Relaxed surfaces of ZnS (R3m)

Miller indices refer to the conventional cell with roughly a = 3.8 Å, c = 187.8 Å. A slab's termination, or an adsorbate's site, needn't be the most stable one. Unless it was free, the lattice is the bulk crystal's, which may come from another functional.

A (10-11) slab (80 S and 80 Zn atoms), relaxed in r2SCAN with the first 59 atoms held:
160
Lattice="3.8106 0 0 -1.9053 62.2692 0 0 0 27.0146" pbc="T T F"
Zn 0 9.377 11.136
S 1.905 61.525 11.314
Zn 1.905 59.192 11.356
Zn 1.905 49.857 11.521
S 1.905 52.19 11.479
S 1.905 42.854 11.644
Zn 1.905 40.52 11.686
S 1.905 33.518 11.809
Zn 1.905 31.184 11.851
Zn 1.905 21.848 12.016
S 1.905 24.181 11.974
S 1.905 14.845 12.139
S 1.905 8.614 12.249
Zn 1.905 12.513 12.18
Zn 1.905 6.282 12.291
Zn 1.905 0.052 12.401
S 1.905 2.385 12.359
S 0 55.322 12.524
Zn 0 52.988 12.566
Zn 0 43.652 12.73
S 0 45.985 12.689
Zn 0 34.316 12.895
S 0 36.649 12.854
S 0 27.313 13.019
Zn 0 24.979 13.06
Zn 0 15.643 13.225
S 0 17.977 13.184
Zn 0 3.187 13.445
S 0 5.523 13.404
Zn 1.905 56.119 13.61
S 1.905 58.453 13.569
S 1.905 49.117 13.734
Zn 1.905 46.783 13.775
Zn 1.905 37.447 13.94
S 1.905 39.781 13.899
Zn 1.905 28.111 14.105
S 1.905 30.444 14.064
S 1.905 21.108 14.229
Zn 1.905 18.775 14.27
Zn 1.905 9.436 14.435
S 1.905 11.772 14.394
S 0 61.583 14.614
Zn 0 59.25 14.655
Zn 0 49.915 14.82
S 0 52.248 14.779
S 0 42.912 14.944
Zn 0 40.579 14.985
S 0 33.576 15.109
Zn 0 31.242 15.15
Zn 0 21.906 15.315
S 0 24.24 15.274
S 0 14.904 15.439
S 0 8.672 15.549
Zn 0 12.571 15.48
Zn 0 6.34 15.59
Zn 0 0.111 15.7
S 0 2.443 15.659
S 1.905 55.38 15.824
Zn 1.905 53.046 15.865
S 1.905 58.526 6.723
S 1.905 49.18 6.87
S 1.905 39.847 7.035
S 1.905 30.512 7.202
S 1.905 21.169 7.376
S 1.905 11.755 7.649
Zn 1.905 56.753 7.848
Zn 0 59.411 7.844
S 0 61.625 7.911
Zn 1.905 47.403 8.002
Zn 0 50.025 8.006
S 0 52.275 8.032
Zn 1.905 38.069 8.167
Zn 0 40.687 8.174
S 0 42.942 8.194
Zn 1.905 9.713 8.333
Zn 1.905 28.731 8.332
Zn 0 31.349 8.341
S 0 33.606 8.359
Zn 1.905 19.382 8.498
Zn 0 22.002 8.516
S 0 24.263 8.524
Zn 0 12.568 8.719
S 0 14.852 8.7
Zn 0 0.084 8.914
S 0 2.406 8.943
S 0 8.537 8.878
Zn 1.905 52.744 9.161
Zn 1.905 43.379 9.336
S 1.905 55.207 9.347
Zn 0 6.363 9.486
Zn 1.905 34.037 9.502
S 1.905 45.875 9.507
Zn 1.905 24.692 9.665
S 1.905 36.54 9.67
Zn 1.905 15.301 9.812
S 1.905 27.202 9.833
Zn 1.905 2.836 10.027
S 1.905 17.844 9.989
S 1.905 5.387 10.122
S 0 58.427 10.21
S 0 49.105 10.349
Zn 0 56.14 10.384
S 0 39.772 10.51
Zn 0 46.798 10.556
S 0 30.435 10.676
Zn 0 37.46 10.722
S 0 21.09 10.847
Zn 0 28.121 10.886
Zn 0 18.766 11.039
S 0 11.704 11.058
Zn 1.905 43.78 15.998
S 1.905 46.081 15.989
Zn 1.905 34.448 16.162
S 1.905 36.749 16.153
Zn 1.905 25.112 16.325
S 1.905 27.414 16.319
Zn 1.905 15.778 16.482
S 1.905 18.08 16.487
Zn 1.905 3.391 16.609
S 1.905 5.647 16.775
S 0 58.423 16.885
S 0 49.125 17.039
Zn 0 55.929 17.116
S 0 39.8 17.204
Zn 0 46.682 17.292
S 0 30.466 17.37
S 0 21.131 17.537
Zn 0 37.361 17.457
Zn 1.905 59.367 17.514
Zn 0 28.027 17.62
S 0 11.788 17.704
Zn 1.905 50.14 17.663
Zn 0 9.311 17.82
Zn 0 18.693 17.783
Zn 1.905 40.837 17.809
Zn 1.905 31.504 17.973
S 1.905 61.597 18.047
Zn 1.905 22.17 18.138
S 1.905 52.325 18.167
Zn 1.905 12.839 18.27
S 1.905 43.021 18.296
Zn 1.905 0.437 18.515
S 1.905 33.688 18.459
S 1.905 24.353 18.624
S 1.905 15.016 18.787
Zn 0 53.522 18.798
Zn 0 44.217 18.935
S 1.905 2.591 18.99
S 1.905 8.875 18.97
Zn 1.905 6.621 19.099
Zn 0 34.886 19.096
Zn 0 25.55 19.259
S 0 55.602 19.298
Zn 0 16.211 19.414
Zn 0 3.781 19.508
S 0 46.287 19.461
S 0 36.954 19.624
S 0 27.619 19.788
S 0 18.278 19.953
S 0 5.817 20.189

A (10-11) slab (80 S and 80 Zn atoms), relaxed in r2SCAN with the first 60 atoms held:
160
Lattice="3.8106 0 0 -1.9053 62.2692 0 0 0 26.9595" pbc="T T F"
Zn 1.905 12.513 11.136
S 1.905 14.845 11.094
Zn 1.905 6.282 11.246
S 1.905 8.614 11.204
S 1.905 2.385 11.315
Zn 1.905 0.052 11.356
Zn 0 52.988 11.521
S 0 55.322 11.479
S 0 45.985 11.644
Zn 0 43.652 11.686
S 0 36.649 11.809
Zn 0 34.316 11.851
Zn 0 24.979 12.016
S 0 27.313 11.974
S 0 17.977 12.139
Zn 0 15.643 12.18
Zn 0 3.187 12.401
S 0 5.523 12.359
S 1.905 58.453 12.524
Zn 1.905 56.119 12.566
Zn 1.905 46.783 12.73
S 1.905 49.117 12.689
Zn 1.905 37.447 12.895
S 1.905 39.781 12.854
S 1.905 30.444 13.019
Zn 1.905 28.111 13.06
Zn 1.905 18.775 13.225
S 1.905 21.108 13.184
S 1.905 11.772 13.349
Zn 1.905 9.436 13.39
Zn 0 59.25 13.61
S 0 61.583 13.569
S 0 52.248 13.734
Zn 0 49.915 13.775
Zn 0 40.579 13.94
S 0 42.912 13.899
Zn 0 31.242 14.105
S 0 33.576 14.064
S 0 24.24 14.229
Zn 0 21.906 14.27
Zn 0 12.571 14.435
S 0 14.904 14.394
Zn 0 6.34 14.545
S 0 8.672 14.504
S 0 2.443 14.614
Zn 0 0.111 14.655
Zn 1.905 53.046 14.82
S 1.905 55.38 14.779
S 1.905 46.044 14.944
Zn 1.905 43.71 14.985
S 1.905 36.707 15.109
Zn 1.905 34.374 15.15
Zn 1.905 25.038 15.315
S 1.905 27.371 15.274
S 1.905 18.035 15.439
Zn 1.905 15.701 15.48
Zn 1.905 3.245 15.7
S 1.905 5.582 15.659
S 0 58.511 15.824
Zn 0 56.178 15.865
S 0 61.661 6.715
S 0 52.309 6.87
S 0 42.973 7.035
S 0 33.637 7.2
S 0 24.3 7.368
S 0 14.955 7.584
S 0 8.651 7.712
Zn 0 0.265 7.838
Zn 0 59.888 7.847
S 0 2.492 7.908
Zn 0 50.531 8
Zn 1.905 53.153 8.009
S 1.905 55.404 8.032
Zn 0 41.193 8.163
Zn 1.905 43.812 8.176
S 1.905 46.067 8.194
Zn 0 6.577 8.343
Zn 0 31.856 8.327
Zn 1.905 34.474 8.342
S 1.905 36.73 8.359
Zn 0 22.517 8.493
Zn 1.905 25.135 8.509
S 1.905 27.392 8.524
Zn 0 13.097 8.579
S 1.905 18.013 8.706
Zn 1.905 15.745 8.76
Zn 1.905 3.09 8.997
S 1.905 5.463 9.075
Zn 0 55.869 9.164
Zn 0 46.51 9.335
S 0 58.341 9.342
Zn 0 37.17 9.5
S 0 49.001 9.504
Zn 0 27.832 9.665
S 0 39.665 9.667
Zn 0 18.477 9.825
S 0 30.328 9.832
Zn 0 9.095 9.85
S 0 20.984 9.993
S 0 11.604 10.118
S 1.905 61.564 10.198
S 1.905 52.234 10.349
Zn 1.905 59.268 10.386
S 1.905 42.898 10.512
Zn 1.905 49.925 10.554
S 1.905 33.562 10.677
Zn 1.905 40.587 10.719
S 1.905 24.222 10.845
Zn 1.905 31.25 10.884
Zn 1.905 21.907 11.044
Zn 0 46.915 15.996
S 0 49.214 15.988
Zn 0 37.584 16.161
S 0 39.882 16.153
Zn 0 28.25 16.324
S 0 30.548 16.318
Zn 0 18.924 16.478
S 0 21.219 16.487
Zn 0 9.566 16.605
S 0 11.885 16.681
S 1.905 61.561 16.877
S 1.905 52.255 17.037
Zn 1.905 59.089 17.116
S 1.905 42.932 17.204
Zn 1.905 49.82 17.292
S 1.905 33.599 17.369
Zn 1.905 0.268 17.501
S 1.905 24.27 17.536
Zn 1.905 40.497 17.457
Zn 1.905 31.166 17.622
S 1.905 8.687 17.736
S 1.905 14.958 17.73
Zn 0 53.275 17.66
Zn 1.905 21.844 17.788
Zn 0 43.973 17.806
Zn 1.905 6.315 17.909
Zn 1.905 12.572 17.945
S 1.905 2.48 18.015
Zn 0 34.641 17.97
Zn 0 25.313 18.137
S 0 55.457 18.164
Zn 0 16.015 18.31
S 0 46.153 18.296
Zn 0 3.635 18.531
S 0 36.821 18.459
S 0 27.491 18.625
S 0 18.185 18.795
Zn 1.905 56.662 18.79
Zn 1.905 47.352 18.932
S 0 5.738 19.102
Zn 1.905 38.022 19.094
Zn 1.905 28.692 19.26
S 1.905 58.737 19.295
Zn 1.905 10.14 19.355
Zn 1.905 19.384 19.431
S 1.905 49.42 19.46
S 1.905 40.088 19.624
S 1.905 30.758 19.789
S 1.905 21.447 19.96
S 1.905 12.061 20.151

A (10-14) slab (80 S and 80 Zn atoms), relaxed in r2SCAN with the first 57 atoms held:
160
Lattice="3.8106 0 0 0 62.4147 0 0 0 27.1078" pbc="T T F"
Zn 0 40.368 11.304
S 1.905 55.192 11.359
Zn 1.905 52.864 11.524
S 0 5.278 11.579
S 1.905 20.884 11.578
Zn 0 2.947 11.743
Zn 1.905 18.556 11.743
S 0 33.381 11.798
Zn 0 31.053 11.963
S 1.905 45.878 12.018
S 1.905 11.57 12.237
Zn 1.905 43.55 12.182
S 0 58.374 12.237
Zn 1.905 9.239 12.402
Zn 0 56.047 12.402
S 0 24.067 12.456
Zn 0 21.739 12.621
S 1.905 36.564 12.676
Zn 1.905 34.235 12.84
S 0 49.061 12.895
S 0 14.753 13.115
Zn 0 46.732 13.06
S 1.905 61.556 13.115
Zn 0 12.425 13.279
S 1.905 27.249 13.334
Zn 1.905 59.228 13.28
Zn 1.905 24.921 13.499
S 0 8.536 13.554
S 0 39.746 13.554
Zn 0 6.209 13.718
Zn 0 37.418 13.718
S 1.905 52.243 13.773
Zn 1.905 49.915 13.938
S 0 2.321 13.993
S 1.905 17.935 13.993
Zn 0 -0.006 14.158
Zn 1.905 15.607 14.157
S 0 30.431 14.212
Zn 0 28.103 14.377
S 1.905 42.928 14.432
Zn 1.905 40.6 14.596
S 0 55.425 14.651
Zn 0 53.097 14.816
S 1.905 5.51 14.871
S 0 21.117 14.87
Zn 1.905 3.179 15.035
Zn 0 18.789 15.035
S 1.905 33.614 15.09
Zn 1.905 31.286 15.254
S 0 46.111 15.31
S 0 11.803 15.529
Zn 0 43.783 15.474
S 1.905 58.607 15.529
Zn 0 9.472 15.693
S 1.905 24.299 15.748
Zn 1.905 56.279 15.694
Zn 1.905 21.971 15.913
S 0 39.443 6.713
S 1.905 51.941 6.949
S 0 2.199 7.193
S 1.905 17.608 7.176
S 0 30.122 7.374
Zn 1.905 40.382 7.785
S 1.905 42.592 7.774
Zn 0 37.728 7.923
Zn 0 6.719 8.011
Zn 0 52.875 8.018
S 0 55.093 7.958
Zn 1.905 50.212 8.145
S 1.905 5.355 8.206
S 0 20.759 8.178
Zn 1.905 3.018 8.309
Zn 0 18.539 8.259
Zn 0 0.446 8.402
Zn 1.905 15.879 8.37
S 1.905 33.27 8.354
Zn 1.905 31.016 8.458
Zn 0 28.387 8.574
S 0 45.688 8.608
Zn 0 43.382 8.728
S 0 11.243 8.771
S 1.905 58.202 8.812
Zn 1.905 55.876 8.911
S 1.905 23.872 9.029
Zn 0 9.014 9.089
Zn 1.905 21.551 9.135
Zn 0 33.797 9.448
S 0 36.275 9.512
Zn 1.905 46.224 9.633
S 1.905 48.754 9.725
Zn 1.905 11.866 9.878
S 1.905 14.381 9.917
Zn 0 58.647 9.871
S 0 61.306 9.878
Zn 0 24.35 10.081
S 0 26.942 10.156
S 1.905 39.539 10.21
S 1.905 8.302 10.29
S 0 52.032 10.439
Zn 1.905 5.997 10.489
Zn 1.905 37.265 10.489
S 1.905 2.153 10.598
S 0 17.692 10.647
Zn 0 49.744 10.685
Zn 0 15.395 10.922
S 1.905 30.234 10.854
Zn 1.905 62.219 10.912
Zn 1.905 27.92 11.129
S 0 42.692 11.193
S 0 36.826 15.985
Zn 0 34.524 16.082
S 1.905 49.339 16.219
Zn 1.905 47.054 16.265
S 1.905 14.978 16.398
S 0 61.855 16.426
Zn 0 59.591 16.474
Zn 1.905 12.6 16.593
S 0 27.537 16.647
Zn 0 25.251 16.704
S 1.905 8.809 16.81
S 1.905 39.905 16.877
Zn 1.905 6.502 17.101
S 0 52.412 17.103
Zn 1.905 37.445 17.243
S 1.905 2.563 17.29
S 0 18.08 17.309
Zn 0 40.889 17.44
S 1.905 30.633 17.528
Zn 0 49.979 17.475
Zn 0 15.554 17.618
Zn 1.905 0.243 17.656
Zn 1.905 53.407 17.662
Zn 0 3.746 17.807
Zn 1.905 19.06 17.864
Zn 1.905 28.226 17.897
S 0 43.131 17.868
Zn 0 31.696 18.069
S 1.905 55.639 18.084
S 0 5.877 18.256
S 1.905 21.317 18.293
Zn 1.905 44.267 18.284
S 0 33.9 18.447
Zn 0 56.789 18.491
Zn 0 22.451 18.712
S 1.905 46.431 18.674
S 1.905 12.006 18.849
S 0 58.947 18.871
Zn 1.905 35.109 19.025
Zn 1.905 9.523 19.108
S 0 24.621 19.097
Zn 0 47.652 19.257
Zn 0 13.144 19.407
S 1.905 37.21 19.442
Zn 1.905 60.185 19.414
Zn 1.905 25.847 19.667
S 0 49.737 19.68
S 0 15.305 19.825
S 1.905 62.257 19.862
S 1.905 27.931 20.098
S 0 9.01 20.169
